Relaxed surfaces of KAgTa2Si4O14 (P21)

Miller indices refer to the conventional cell with roughly a = 7.7 Å, b = 8.1 Å, c = 9.9 Å, beta = 111.6°. A slab's termination, or an adsorbate's site, needn't be the most stable one. Unless it was free, the lattice is the bulk crystal's, which may come from another functional.

A (100) slab (4 Ag, 4 K, 56 O, 16 Si and 8 Ta atoms), relaxed in r2SCAN:
88
Lattice="8.0763 0 0 0 9.832 0 0 0 29.7189" pbc="T T F"
O 0.457 9.039 7.828
K 7.844 6.729 8.232
O 3.772 3.946 8.311
O 2.844 6.463 8.795
O 2.988 9.266 8.801
O 1.28 1.569 8.927
O 1.137 4.33 8.851
Si 1.365 9.731 8.86
Si 2.722 4.829 9.064
Ag 4.101 2.228 9.497
Ta 3.967 7.842 9.596
Ta 0.123 2.897 9.677
O 6.676 4.13 9.731
O 5.566 8.974 9.745
O 5.241 6.375 10.035
O 6.91 1.476 10.065
O 1.019 9.316 10.452
O 2.832 4.716 10.719
Si 6.023 0.321 10.756
Si 6.146 5.261 10.773
O 4.636 0.994 11.344
O 3.184 8.078 11.259
O 0.813 3.122 11.412
O 7.468 5.946 11.443
Si 1.807 8.889 11.77
Si 2.117 4.018 11.961
O 5.295 4.613 12.016
O 6.822 9.606 12.079
O 2.306 0.299 12.684
O 3.028 2.926 12.712
O 1.051 7.817 12.695
O 1.634 5.136 12.994
Ta 3.926 1.304 13.193
Ta 0.036 6.255 13.266
Ag 0.119 1.837 13.412
K 3.843 6.79 13.383
O 5.591 2.394 13.503
Si 5.669 4.019 13.492
Si 6.41 9.012 13.546
O 6.515 7.405 13.581
O 7.165 4.567 13.82
O 4.867 9.468 13.816
O 4.646 4.622 14.59
O 7.383 9.696 14.65
O 3.345 1.448 15.069
O 0.608 6.522 15.128
O 0.829 1.676 15.903
O 3.127 6.578 15.899
O 2.477 3.739 16.138
Si 2.372 2.132 16.173
Si 1.63 7.125 16.227
O 1.552 8.75 16.216
K 7.881 4.354 16.336
Ag 4.157 9.307 16.307
Ta 7.965 0.008 16.526
Ta 4.075 4.889 16.453
O 5.672 6.008 16.725
O 6.344 1.013 17.035
O 5.089 3.327 17.024
O 7.066 8.218 17.007
O 2.784 1.538 17.64
O 1.257 6.531 17.703
Si 6.155 7.126 17.758
Si 5.845 2.255 17.949
O 3.43 5.199 18.276
O 4.851 8.022 18.307
O 0.598 0.318 18.375
O 7.222 3.066 18.46
Si 2.108 5.883 18.946
Si 1.985 0.991 18.962
O 6.87 6.429 19
O 5.057 1.828 19.267
O 1.202 4.769 19.684
O 2.872 9.668 19.654
O 1.528 2.17 19.974
O 2.637 7.014 19.988
Ta 4.161 8.247 20.042
Ta 8.005 3.303 20.123
Ag 0.063 8.916 20.222
Si 6.76 6.315 20.655
O 5.318 9.575 20.792
Si 5.403 1.413 20.858
O 7.026 1.878 20.918
O 6.882 4.681 20.924
O 5.175 6.814 20.868
O 7.81 7.198 21.408
K 3.805 4.415 21.487
O 4.496 2.105 21.891

A (10-1) slab (4 Ag, 4 K, 56 O, 16 Si and 8 Ta atoms), relaxed in r2SCAN with the first 36 atoms held:
88
Lattice="8.0763 0 0 0 10.0212 0 0 0 29.6857" pbc="T T F"
O 4.715 5.92 12.093
Si 6.067 5.022 12.267
O 1.123 4.148 12.546
O 5.694 3.481 12.551
O 5.547 8.468 12.668
Ag 0.182 7.813 12.898
Ta 4.131 2.366 12.976
K 7.882 1.815 13.232
Ta 3.933 7.404 13.215
O 6.923 5.657 13.51
O 2.565 1.254 13.567
O 2.35 6.299 13.623
Si 1.954 4.741 13.815
O 3.309 3.861 13.96
O 3.35 8.847 14.394
O 5.109 1.755 14.535
Si 2.416 0.115 14.698
O 4.901 6.672 14.823
O 0.863 9.672 14.862
Si 6.454 6.208 14.988
O 1.071 4.568 15.151
O 7.388 7.496 15.292
O 7.347 2.461 15.725
Si 5.992 1.581 15.87
O 6.388 0.024 16.063
O 6.603 5.068 16.118
O 2.885 0.665 16.175
K 3.844 4.508 16.453
Ta 7.971 8.939 16.471
Ta 0.093 3.956 16.709
Ag 4.22 8.531 16.788
O 1.509 7.876 17.018
O 5.161 2.174 17.14
O 1.656 2.842 17.135
Si 2.029 1.3 17.419
O 0.677 0.402 17.593
O 1.487 1.902 8.12
O 7.206 10.014 8.35
O 7.541 4.919 8.382
K 4.088 1.704 8.933
O 4.977 4.188 9.002
Ag 3.844 5.911 9.018
O 2.078 7.214 9.026
O 7.155 7.466 9.034
Ta 0.398 1.224 9.288
Si 6.501 4.062 9.34
O 6.95 2.52 9.367
Si 6.668 8.945 9.404
Ta 0.451 6.123 9.456
O 5.084 9.008 9.906
O 1.589 9.687 9.895
O 1.57 4.663 10.056
Si 1.981 8.227 10.39
O 6.922 4.99 10.789
O 0.901 2.158 10.927
O 7.118 9.626 10.916
O 0.752 7.271 11
Si 1.73 3.507 11.17
O 3.256 3.048 11.374
Si 5.529 9.526 11.452
O 3.076 8.157 11.583
O 4.873 0.9 11.854
O 0.835 5.422 17.832
O 7.114 8.186 18.102
Si 1.491 6.818 18.233
O 7.295 3.275 18.311
Si 5.769 2.815 18.516
O 4.791 9.072 18.686
O 4.939 4.164 18.758
O 3.079 6.718 18.77
O 2.883 1.332 18.897
Si 6.019 8.116 19.296
O 5.608 1.659 19.63
O 5.627 6.656 19.791
O 1.045 7.336 19.779
Ta 4.489 0.2 20.229
Si 2.463 2.26 20.346
O 2.912 3.802 20.319
Si 2.63 7.398 20.281
Ta 4.436 5.098 20.397
Ag 7.883 0.412 20.668
O 0.939 2.135 20.683
O 3.117 8.877 20.652
O 6.116 9.13 20.66
K 0.05 4.619 20.752
O 3.503 1.404 21.303
O 3.168 6.329 21.336
O 5.525 4.42 21.565

A (001) slab (4 Ag, 4 K, 56 O, 16 Si and 8 Ta atoms), relaxed in r2SCAN with the first 44 atoms held:
88
Lattice="7.7202 0 0 0 8.0763 0 0 0 33.0287" pbc="T T F"
Si 7.343 5.691 12.299
Si 4.394 5.992 12.34
O 5.794 5.161 12.361
O 7.334 7.226 12.841
O 6.064 1.656 12.973
O 2.159 2.565 12.985
O 3.247 5.109 13.045
O 4.622 7.347 13.202
O 0.479 4.792 13.335
K 2.083 7.882 13.634
Ta 6.132 0.093 14.164
Ta 2.075 4.131 14.241
K 6.124 3.844 14.771
O 0.007 0.754 15.07
O 3.585 3.309 15.203
O 4.96 1.071 15.36
O 2.143 5.694 15.432
O 6.048 6.603 15.42
O 0.873 3.187 15.564
O 2.412 1.123 16.044
Si 0.864 1.653 16.106
Si 3.813 1.954 16.065
Si 5.483 6.454 16.923
Si 2.515 6.067 16.955
O 3.91 6.923 17.025
O 5.523 4.901 17.413
O 0.298 1.509 17.613
O 4.275 2.35 17.564
O 1.325 6.966 17.575
O 2.725 4.715 17.846
O 6.288 7.388 17.974
Ag 0.357 4.22 18.305
Ta 4.356 3.933 18.74
Ta 0.234 7.971 18.807
Ag 4.233 0.182 19.243
O 6.022 3.35 19.574
O 1.865 0.677 19.702
O 4.292 5.547 19.934
O 3.265 2.928 19.973
O 0.315 6.388 19.983
O 6.787 0.863 20.134
O 0.68 2.885 20.522
Si 2.075 2.029 20.593
Si 6.827 2.416 20.625
O 7.601 2.167 8.234
O 3.224 1.485 8.289
Ag 4.396 3.193 8.386
O 0.695 5.043 8.386
O 4.371 6.905 8.357
O 5.833 4.591 9.078
Ta 0.02 3.483 9.348
Si 5.345 6.098 9.348
O 6.75 6.97 9.331
O 1.695 7.341 9.266
Ta 3.443 0.167 9.435
Si 0.52 6.289 9.372
O 1.691 3.197 10.342
O 5.071 0.783 10.479
Ag 0.126 0.701 10.653
O 4.309 6.27 10.711
O 6.728 2.829 10.874
O 0.39 5.577 10.879
O 2.521 0.84 11.123
Si 2.591 2.439 11.445
O 4.145 2.958 11.432
Si 5.471 2.016 11.468
O 2.323 5.064 21.499
Si 3.85 5.651 21.484
Si 0.977 5.967 21.456
O 3.791 7.259 21.75
O 7.464 5.093 21.987
O 6.073 2.514 22.06
O 2.035 1.759 22.229
K 6.295 7.401 22.156
O 1.264 7.228 22.441
O 4.826 4.965 22.573
Ta 2.898 7.882 23.446
O 4.646 0.778 23.619
Si 5.837 1.807 23.567
Si 1.011 1.975 23.616
Ta 6.544 4.554 23.573
O 7.32 1.125 23.695
O 0.606 3.495 23.908
O 5.622 3.073 24.533
O 3.123 6.553 24.542
O 2.025 1.192 24.59
O 6.641 5.905 24.645
K 3.115 4.082 25.089

A (110) slab (4 Ag, 4 K, 56 O, 16 Si and 8 Ta atoms), relaxed in r2SCAN with the first 31 atoms held:
88
Lattice="9.832 0 0 -2.84 10.8057 0 0 0 26.7598" pbc="T T F"
O 7.409 1.333 11.373
O 1.456 6.812 11.94
O 4.537 1.032 11.971
Ag -0.487 5.072 11.993
Ta 4.934 5.208 12.01
Ta 3.37 10.713 12.126
Si 5.99 8.354 12.273
O 4.913 9.551 12.29
Ag -1.041 10.715 12.262
Si 1.008 8.331 12.36
O -0.137 1.518 12.763
O 5.273 6.989 12.778
O 2.287 9.211 12.79
O 3.391 4.908 13.146
O 7.215 8.71 13.27
O 6.017 4.372 13.424
O -0.006 8.242 13.614
O 8.047 6.053 13.841
O 6.465 0.62 13.923
O 1.089 3.837 13.865
K 4.366 2.26 14.341
O 8.31 3.44 14.29
Si 7.296 4.696 14.349
Si 2.314 4.784 14.336
Ta 0.025 2.316 14.538
O 1.689 1.195 14.735
Ta -1.553 7.864 14.701
O 1.818 6.276 14.763
K 3.938 8.053 14.78
O 8.724 0.857 15.326
Si 7.114 0.731 15.401
O 9.296 0.139 7.603
K 4.851 9.034 7.563
O 6.227 0.456 7.779
O 1.315 1.964 8.425
K 5.977 3.944 8.447
O 6.121 6.706 8.435
O 1.229 9.741 8.428
Si 0.526 0.421 8.655
Si 5.194 0.084 8.858
O -1.281 10.024 9.028
Ta -0.013 8.625 9.338
O 4.309 1.443 9.369
O 1.496 7.328 9.42
O -1.305 7.184 9.53
Si 6.867 6.899 9.791
Ta 1.163 2.968 9.966
O 1.572 4.794 9.972
O 0.106 0.903 10.267
O 2.964 10.287 10.301
Si 2.125 6.303 10.48
O 3.686 6.102 10.702
O 6.504 8.211 10.745
Si 4.101 2.057 10.832
O -0.574 3.179 10.766
O 6.523 5.618 10.834
O 4.734 3.519 10.993
O 2.456 2.277 11.092
O 0.2 9.091 11.158
Si 8.934 1.637 11.352
O 3.121 4.093 15.582
O -1.383 9.529 15.722
O 3.683 0.066 15.822
Si 1.994 0.199 15.95
O 6.759 4.776 15.864
O 6.754 7.339 15.858
O -0.35 6.958 16.036
O 3.857 10.091 16.142
Si 1.204 6.775 16.244
O 0.419 2.908 16.33
O 6.219 1.687 16.373
O 1.789 8.287 16.731
Si 6.461 6.047 16.876
Ta 2.137 10.113 16.87
O 4.783 5.935 17.141
O 1.922 5.824 17.325
O 1.657 0.881 17.375
Ta 3.432 4.564 17.357
O 4.751 3.209 17.749
Si 1.012 2.382 17.769
Si 5.776 1.995 17.982
O 2.247 3.345 18.225
O 7.264 5.947 18.215
O 5.009 0.469 18.315
Ag 8.372 4.154 18.589
O -0.078 2.382 18.906
O 6.856 2.193 19.074
Ag 8.449 0.808 19.613
